Relaxed surfaces of RuRh3Ni4Mg4In4 (P-43m)

Miller indices refer to the conventional cell with roughly a = 6.2 Å. A slab's termination, or an adsorbate's site, needn't be the most stable one. Unless it was free, the lattice is the bulk crystal's, which may come from another functional.

A (110) slab (12 In, 12 Mg, 12 Ni, 9 Rh and 3 Ru atoms), relaxed in r2SCAN with the first 16 atoms held:
48
Lattice="6.2159 0 0 0 8.7906 0 0 0 25.4157" pbc="T T F"
Rh 0 0 11.605
Ni 3.108 0 11.605
In 1.549 2.205 11.605
Mg 4.66 2.194 11.605
Ru 0 4.395 11.605
Ni 3.108 4.395 11.605
In 1.549 6.585 11.605
Mg 4.66 6.596 11.605
Mg 1.556 0 13.8
In 4.667 0 13.81
Ni 0 2.198 13.803
Rh 3.108 2.198 13.803
Mg 1.556 4.395 13.806
In 4.667 4.395 13.795
Ni 0 6.593 13.803
Rh 3.108 6.593 13.803
In 1.573 2.173 7.038
In 1.573 6.618 7.038
Mg 4.677 2.222 7.076
Mg 4.677 6.568 7.076
Ru 0.049 0 7.359
Ni 3.046 0 7.418
Rh 0.107 4.395 7.371
Ni 2.971 4.395 7.452
In 4.659 0 9.43
Ni 0.003 2.188 9.372
Rh 3.1 2.198 9.357
In 4.669 4.395 9.422
Ni 0.003 6.603 9.372
Rh 3.1 6.593 9.357
Mg 1.549 0 9.465
Mg 1.54 4.395 9.486
Mg 4.644 2.203 15.921
Mg 4.644 6.588 15.921
Ni 3.109 0 16.03
In 1.548 2.189 15.982
Ni 3.1 4.395 16.023
In 1.548 6.601 15.982
Ru 6.209 0 16.065
Rh 6.21 4.395 16.055
Rh 3.196 2.205 18.028
Ni 6.098 2.197 17.961
Rh 3.196 6.586 18.028
Ni 6.098 6.594 17.961
Mg 1.591 0 18.331
Mg 1.587 4.395 18.322
In 4.683 0 18.359
In 4.687 4.395 18.377

A (111) slab (12 In, 12 Mg, 12 Ni, 9 Rh and 3 Ru atoms), relaxed in r2SCAN with the first 20 atoms held:
48
Lattice="8.7906 0 0 4.3953 7.6129 0 0 0 25.1862" pbc="T T F"
Ni 0 0 10.799
Ni 4.395 0 10.799
Ni 2.198 3.806 10.799
Ni 6.593 3.806 10.799
Mg 2.194 1.267 11.695
Mg 6.596 1.267 11.695
Mg 4.395 5.079 11.695
Mg 8.791 5.075 11.7
Ru 4.395 2.538 12.593
Rh 8.791 2.538 12.593
Rh 6.593 6.344 12.593
Rh 10.988 6.344 12.593
In 0 0 13.499
In 4.395 0.009 13.487
In 2.205 3.802 13.487
In 6.585 3.802 13.487
Ni 2.198 1.269 14.387
Ni 6.593 1.269 14.387
Ni 4.395 5.075 14.387
Ni 8.791 5.075 14.387
Ni 8.766 2.812 7.608
Ni 6.818 6.186 7.608
Mg 6.297 3.636 7.885
Mg 4.487 0.083 8.015
Mg 2.315 3.845 8.015
Mg 13.139 7.586 8.008
Ru 8.573 4.95 8.732
Rh 2.121 1.224 8.929
Rh 6.648 1.265 9.093
Rh 4.42 5.125 9.093
In 10.875 6.279 9.776
In 4.36 2.517 9.852
In 8.817 2.537 10.011
In 6.606 6.367 10.011
Mg 10.957 6.326 15.147
Mg 4.397 2.539 15.174
Mg 8.814 2.544 15.373
Mg 6.61 6.361 15.373
Rh 4.461 0.042 16.199
Rh 2.266 3.842 16.199
Rh 6.582 3.8 16.163
Ru 13.101 7.564 16.177
In 2.135 1.232 17.117
In 8.805 5.084 17.115
In 6.65 1.337 17.259
In 4.482 5.09 17.259
Ni 4.353 2.513 17.528
Ni 11.06 6.385 17.515

A (221) slab (20 In, 20 Mg, 20 Ni, 15 Rh and 5 Ru atoms), relaxed in r2SCAN with the first 32 atoms held:
80
Lattice="8.7906 0 0 4.3953 13.1859 0 0 0 25.3002" pbc="T T F"
Rh 4.395 2.93 10.838
Ru 8.791 2.93 10.838
Ni 6.593 9.523 10.838
Ni 10.988 9.523 10.838
In 2.19 4.39 11.355
In 6.6 4.39 11.355
Mg 4.395 10.989 11.36
Mg 8.791 10.992 11.354
Ni 4.395 5.86 11.874
Ni 8.791 5.86 11.874
Rh 6.593 12.453 11.874
Rh 10.988 12.453 11.874
In 4.395 0.735 12.401
In 8.791 0.74 12.387
Mg 6.59 7.323 12.391
Mg 10.992 7.323 12.391
Ni 2.198 2.198 12.91
Ni 6.593 2.198 12.91
Rh 4.395 8.791 12.91
Ru 8.791 8.791 12.91
Mg 4.395 3.666 13.426
Mg 8.791 3.664 13.432
In 6.6 10.251 13.426
In 10.981 10.251 13.426
Rh 2.198 5.128 13.946
Rh 6.593 5.128 13.946
Ni 4.395 11.721 13.946
Ni 8.791 11.721 13.946
In 4.395 6.595 14.473
In 8.791 6.6 14.459
Mg 6.59 13.184 14.463
Mg 10.992 13.184 14.463
Mg 4.396 12.599 7.28
Mg 8.79 12.612 7.304
Rh 2.206 0.878 7.974
Rh 6.585 0.878 7.973
In 4.395 2.379 8.102
In 8.791 2.36 8.129
Mg 6.594 8.76 8.284
Mg 10.988 8.76 8.284
Ni 2.196 3.554 8.937
Ni 6.595 3.554 8.937
Ru 4.396 10.312 8.884
Rh 8.791 10.311 8.881
Mg 4.396 5.19 9.132
Mg 8.791 5.193 9.127
In 6.592 11.735 9.231
In 10.989 11.735 9.231
Ni 4.395 0.041 9.814
Ni 8.791 0.029 9.806
Rh 2.198 6.57 9.876
Rh 6.593 6.57 9.877
In 4.395 8.033 10.261
In 8.791 8.035 10.281
Mg 2.204 1.456 10.42
Mg 6.587 1.456 10.42
Ni 6.583 8.04 14.994
Ni 10.998 8.04 14.994
Ru 4.395 1.496 15.059
Rh 8.79 1.506 15.062
Mg 4.396 9.568 15.369
Mg 8.791 9.554 15.388
In 2.209 2.961 15.684
In 6.581 2.961 15.684
Ni 4.395 4.421 15.832
Ni 8.79 4.402 15.804
Rh 6.59 11.028 16.073
Rh 10.992 11.028 16.073
Ni 2.204 0.634 16.738
Ni 6.589 0.634 16.738
Mg 2.199 5.858 16.661
Mg 6.59 5.858 16.661
In 4.396 12.497 16.705
In 8.792 12.51 16.711
Ru 4.395 7.483 16.922
Rh 8.79 7.454 16.923
In 6.606 8.81 17.689
In 10.974 8.81 17.689
Ni 4.394 10.097 17.698
Ni 8.79 10.14 17.695

A (210) slab (16 In, 16 Mg, 16 Ni, 12 Rh and 4 Ru atoms), relaxed in r2SCAN with the first 20 atoms held:
64
Lattice="6.2159 0 0 0 13.8991 0 0 0 25.5435" pbc="T T F"
In 1.549 3.482 11.385
Mg 4.66 3.472 11.382
Mg 1.556 10.423 11.386
In 4.667 10.427 11.376
Ru 0 5.56 12.078
Ni 3.108 5.56 12.078
Ni 0 12.509 12.078
Rh 3.108 12.509 12.078
Mg 1.556 0.696 12.77
In 4.667 0.693 12.78
In 1.549 7.637 12.77
Mg 4.66 7.648 12.774
Ni 0 2.78 13.468
Rh 3.108 2.78 13.468
Rh 0 9.729 13.468
Ni 3.108 9.729 13.468
Mg 1.556 4.864 14.166
In 4.667 4.867 14.156
In 1.549 11.821 14.165
Mg 4.66 11.811 14.162
In 4.651 12.033 7.294
Mg 1.565 12.139 7.287
Rh 3.186 0.128 8.144
Ni 6.103 0.092 8.19
Rh 0.194 6.887 8.159
Ni 2.932 6.907 8.256
Mg 1.56 2.214 8.42
In 4.695 2.299 8.403
In 1.579 9.097 8.448
Mg 4.711 8.961 8.469
Ru 0.002 11.104 9.238
Rh 3.092 4.196 9.339
Ni 3.105 11.095 9.292
Ni 6.214 4.194 9.387
In 4.676 6.226 9.989
In 1.539 13.21 10.039
Mg 1.554 6.214 10.123
Mg 4.648 13.196 10.096
Ni 3.107 1.425 10.633
Rh 6.193 1.436 10.609
Ni 0.013 8.347 10.627
Rh 3.111 8.364 10.624
Ni 0.004 6.914 14.924
Rh 3.083 6.901 14.935
Ru 0.001 13.888 14.942
Ni 3.128 13.888 14.926
Mg 4.65 2.157 15.412
Mg 1.547 9.03 15.458
In 4.646 9.019 15.496
In 1.574 2.107 15.571
Ni 3.09 4.163 16.139
Rh 6.209 4.142 16.202
Ni 0.009 11.111 16.26
Rh 3.091 11.117 16.311
In 1.582 6.053 17.144
Mg 4.647 6.094 17.141
In 4.704 13.099 17.082
Mg 1.616 13.248 17.08
Ni 6.022 1.396 17.265
Rh 3.33 1.405 17.375
Ru 0.045 8.195 17.397
Ni 3.034 8.236 17.372
In 1.524 10.144 18.284
Mg 4.653 10.092 18.276
